Relaxed point defects in K3BiO3 (I-43m)

Each is one defect in a periodic cell, named by the atoms that it adds and removes. Nearby atoms may have rearranged, and its site needn't be the most stable one. Unless it was free, the lattice is the bulk crystal's, which may come from another functional.

One K vacancy (Bi16K47O48, charge -1), relaxed in r2SCAN:
111
Lattice="-10.6916 -10.6916 0 -10.6916 0 -10.6916 0 -10.6916 -10.6916" pbc="T T T"
K -14.78 -14.779 -20.219
Bi -19.842 -19.845 -19.838
Bi -12.254 -12.253 -19.821
O -12.084 -12.083 -17.744
O -9.307 -9.309 -17.742
Bi -14.437 -17.577 -17.609
Bi -17.581 -14.442 -17.615
K -17.344 -20.175 -17.4
K -20.179 -17.346 -17.403
K -11.796 -14.73 -17.331
K -14.731 -11.798 -17.331
K -9.374 -11.984 -17.176
K -11.984 -9.374 -17.176
K -11.979 -11.98 -14.913
K -9.394 -9.394 -14.931
K -6.645 -11.816 -14.754
K -11.815 -6.645 -14.752
K -14.736 -20.266 -14.747
K -11.793 -17.338 -14.738
K -9.537 -14.753 -14.734
K -20.265 -14.736 -14.748
K -17.337 -11.796 -14.741
K -14.755 -9.538 -14.734
O -6.742 -8.979 -14.658
O -8.98 -6.742 -14.658
O -12.384 -14.629 -14.635
O -14.628 -12.39 -14.638
Bi -17.596 -17.595 -14.499
Bi -14.458 -14.464 -14.467
O -9.289 -12.091 -14.322
O -12.094 -9.29 -14.323
O -14.626 -14.63 -12.392
O -6.733 -6.733 -12.424
Bi -12.245 -19.823 -12.262
Bi -19.819 -12.244 -12.263
Bi -9.1 -12.285 -12.249
Bi -12.289 -9.103 -12.249
O -12.071 -17.749 -12.104
O -9.271 -14.36 -12.092
O -17.745 -12.074 -12.108
O -7.025 -12.118 -12.099
O -14.363 -9.271 -12.092
O -3.632 -9.291 -12.091
O -12.118 -7.029 -12.096
O -9.29 -3.631 -12.091
K -9.249 -17.217 -11.993
K -11.953 -14.933 -11.989
K -14.932 -11.956 -11.991
K -4.235 -12.01 -11.993
K -6.452 -9.397 -12.021
K -17.215 -9.25 -11.993
K -9.397 -6.454 -12.022
K -12.008 -4.236 -11.991
K -14.721 -17.331 -11.833
K -17.33 -14.723 -11.834
K -6.637 -14.851 -11.694
K -14.852 -6.637 -11.69
K -14.712 -14.711 -9.581
K -6.632 -6.632 -9.599
K -12 -17.144 -9.415
K -9.297 -15.05 -9.397
K -17.144 -11.998 -9.416
K -6.448 -11.944 -9.395
K -4.201 -9.378 -9.4
K -15.049 -9.293 -9.393
K -11.942 -6.449 -9.394
K -9.38 -4.201 -9.403
O -9.407 -17.796 -9.34
O -12.06 -14.309 -9.307
O -14.311 -12.058 -9.307
O -3.637 -12.084 -9.291
O -17.791 -9.402 -9.335
O -7.038 -9.271 -9.342
O -9.27 -7.043 -9.344
O -12.085 -3.636 -9.291
Bi -9.116 -9.119 -9.189
Bi -12.235 -12.233 -9.141
O -6.74 -14.492 -8.98
O -14.491 -6.735 -8.974
O -3.955 -6.723 -8.998
O -6.726 -3.954 -9.001
O -12.084 -12.083 -7.059
O -9.3 -9.304 -7.12
Bi -3.779 -6.882 -6.921
Bi -6.885 -3.78 -6.923
O -1.703 -6.726 -6.756
O -8.961 -3.949 -6.753
O -6.726 -1.705 -6.757
K -11.778 -14.734 -6.664
O -8.968 -14.634 -6.736
O -6.73 -12.361 -6.716
K -14.735 -11.778 -6.664
K -6.646 -9.581 -6.696
O -14.632 -8.964 -6.73
O -3.949 -8.958 -6.75
O -12.355 -6.73 -6.715
K -9.578 -6.648 -6.697
K -9.379 -11.996 -6.5
K -11.994 -9.379 -6.499
K -9.415 -9.415 -4.269
K -12.003 -12.003 -4.245
O -6.774 -9.03 -4.029
Bi -6.942 -6.942 -4.025
O -9.03 -6.773 -4.028
O -1.715 -3.956 -3.958
O -3.956 -1.722 -3.961
Bi -3.794 -3.799 -3.775
O -9.305 -12.091 -3.648
O -12.091 -9.307 -3.646
O -6.66 -6.661 -2.01
O -3.942 -3.945 -1.699
